Relaxed crystal structures

MgWC2 (I-42d), relaxed in HSE06:
{"group": "I-42d", "cell": {"a": 4.943, "c": 9.167}, "sites": [["W", "4a", 0, 0, 0], ["Mg", "4b", 0, 0, 0.5], ["C", "8d", 0.2004, 0.25, 0.125]]}

MgWC2 (P63/mmc), no spin, relaxed in HSE06:
{"group": "P6_3/mmc", "cell": {"a": 3.342, "c": 9.267}, "sites": [["Mg", "2a", 0, 0, 0], ["W", "2d", "1/3", "2/3", 0.75], ["C", "4f", "1/3", "2/3", 0.1606]]}

W2Be2C3 (P63/mmc), relaxed in HSE06:
{"group": "P6_3/mmc", "cell": {"a": 2.951, "c": 16.004}, "sites": [["W", "4e", 0, 0, 0.1631], ["C", "2c", "1/3", "2/3", 0.25], ["C", "4f", "1/3", "2/3", 0.0762], ["Be", "4f", "2/3", "1/3", 0.0405]]}

WBe2C2 (P63/mmc), no spin, relaxed in HSE06:
{"group": "P6_3/mmc", "cell": {"a": 2.978, "c": 10.391}, "sites": [["W", "2b", 0, 0, 0.25], ["C", "4f", "1/3", "2/3", 0.1168], ["Be", "4f", "2/3", "1/3", 0.0622]]}

W2Be2SiC4 (P3m1), relaxed in HSE06:
{"group": "P3m1", "cell": {"a": 2.985, "c": 10.532}, "sites": [["C", "1b", "1/3", "2/3", 0], ["W", "1a", 0, 0, 0.142], ["C", "1b", "1/3", "2/3", 0.2689], ["Be", "1c", "2/3", "1/3", 0.3326], ["Be", "1b", "1/3", "2/3", 0.4587], ["C", "1c", "2/3", "1/3", 0.5014], ["W", "1a", 0, 0, 0.6374], ["C", "1c", "2/3", "1/3", 0.7522], ["Si", "1c", "2/3", "1/3", 0.9168]]}

TiW2Be2C4 (R-3m), no spin, relaxed in HSE06:
{"group": "R-3m", "cell": {"a": 2.987, "c": 30.968}, "sites": [["Ti", "3a", 0, 0, 0], ["C", "6c", 0, 0, 0.2925], ["W", "6c", 0, 0, 0.4157], ["C", "6c", 0, 0, 0.2058], ["Be", "6c", 0, 0, 0.1458]]}

HfW2Be2C4 (P-3m1), relaxed in HSE06:
{"group": "P-3m1", "cell": {"a": 3.032, "c": 10.831}, "sites": [["Hf", "1a", 0, 0, 0], ["C", "2d", "1/3", "2/3", 0.1389], ["W", "2c", 0, 0, 0.262], ["C", "2d", "1/3", "2/3", 0.3886], ["Be", "2d", "2/3", "1/3", 0.4399]]}

HfW2Be2C4 (R-3m), no spin, relaxed in HSE06:
{"group": "R-3m", "cell": {"a": 3.049, "c": 31.495}, "sites": [["Hf", "3a", 0, 0, 0], ["C", "6c", 0, 0, 0.2888], ["W", "6c", 0, 0, 0.4177], ["C", "6c", 0, 0, 0.2049], ["Be", "6c", 0, 0, 0.1462]]}

LiReC (F-43m), relaxed in r2SCAN:
{"group": "F-43m", "cell": {"a": 4.912}, "sites": [["Re", "4a", 0, 0, 0], ["C", "4c", 0.25, 0.25, 0.25], ["Li", "4b", 0.5, 0.5, 0.5]]}

W2Be2SiC4 (R-3m), relaxed in HSE06:
{"group": "R-3m", "cell": {"a": 2.917, "c": 30.992}, "sites": [["Si", "3a", 0, 0, 0], ["C", "6c", 0, 0, 0.2966], ["W", "6c", 0, 0, 0.4158], ["C", "6c", 0, 0, 0.2061], ["Be", "6c", 0, 0, 0.1457]]}

Hf2W6Be6SiC12 (C2/m), relaxed in HSE06:
{"group": "C2/m", "cell": {"a": 5.207, "b": 9.019, "c": 10.602, "beta": 99.43}, "sites": [["Si", "2a", 0, 0, 0], ["Hf", "4g", 0, 0.3333, 0], ["C", "4i", 0.7302, 0, 0.1267], ["C", "8j", 0.1981, 0.1559, 0.1267], ["W", "4i", 0.4203, 0, 0.252], ["W", "8j", 0.4158, 0.3319, 0.252], ["C", "4i", 0.7954, 0, 0.3845], ["C", "8j", 0.7945, 0.3336, 0.3844], ["Be", "4i", 0.1456, 0, 0.4374], ["Be", "8j", 0.1463, 0.3334, 0.4386]]}

WAl2C2 (P-6m2), relaxed in r2SCAN:
{"group": "P-6m2", "cell": {"a": 3.014, "c": 7.38}, "sites": [["W", "1a", 0, 0, 0], ["C", "2h", "1/3", "2/3", 0.1855], ["Al", "2i", "2/3", "1/3", 0.3224]]}

WB2C2 (P-6m2), relaxed in r2SCAN:
{"group": "P-6m2", "cell": {"a": 2.77, "c": 6.005}, "sites": [["W", "1a", 0, 0, 0], ["C", "2h", "1/3", "2/3", 0.264], ["B", "2i", "2/3", "1/3", 0.346]]}

WAl2C2 (P63/mmc), relaxed in HSE06:
{"group": "P6_3/mmc", "cell": {"a": 3.007, "c": 14.777}, "sites": [["W", "2d", "1/3", "2/3", 0.75], ["C", "4f", "1/3", "2/3", 0.1585], ["Al", "4e", 0, 0, 0.0893]]}

WAl2C2 (P63/mmc), relaxed in HSE06:
{"group": "P6_3/mmc", "cell": {"a": 2.967, "c": 14.619}, "sites": [["W", "2b", 0, 0, 0.25], ["C", "4f", "1/3", "2/3", 0.1577], ["Al", "4f", "2/3", "1/3", 0.084]]}

WAl2C2 (P63/mmc), no spin, relaxed in HSE06:
{"group": "P6_3/mmc", "cell": {"a": 2.983, "c": 14.442}, "sites": [["W", "2c", "1/3", "2/3", 0.25], ["C", "4e", 0, 0, 0.1562], ["Al", "4f", "2/3", "1/3", 0.0838]]}

WBeSiC2 (P3m1), relaxed in r2SCAN:
{"group": "P3m1", "cell": {"a": 2.931, "c": 6.816}, "sites": [["W", "1a", 0, 0, 0], ["C", "1b", "1/3", "2/3", 0.1976], ["Be", "1c", "2/3", "1/3", 0.3], ["Si", "1c", "2/3", "1/3", 0.6406], ["C", "1b", "1/3", "2/3", 0.7719]]}

WAl2C2 (P-6m2), relaxed in HSE06:
{"group": "P-6m2", "cell": {"a": 3.002, "c": 7.37}, "sites": [["W", "1a", 0, 0, 0], ["C", "2h", "1/3", "2/3", 0.1841], ["Al", "2i", "2/3", "1/3", 0.3223]]}
